Relaxed crystal structures

Co4Pd3 (I4/mmm), relaxed in revTPSS:
{"group": "I4/mmm", "cell": {"a": 2.631, "c": 24.976}, "sites": [["Co", "4e", 0, 0, 0.1351], ["Co", "4e", 0, 0, 0.4257], ["Pd", "2a", 0, 0, 0], ["Pd", "4e", 0, 0, 0.2916]]}
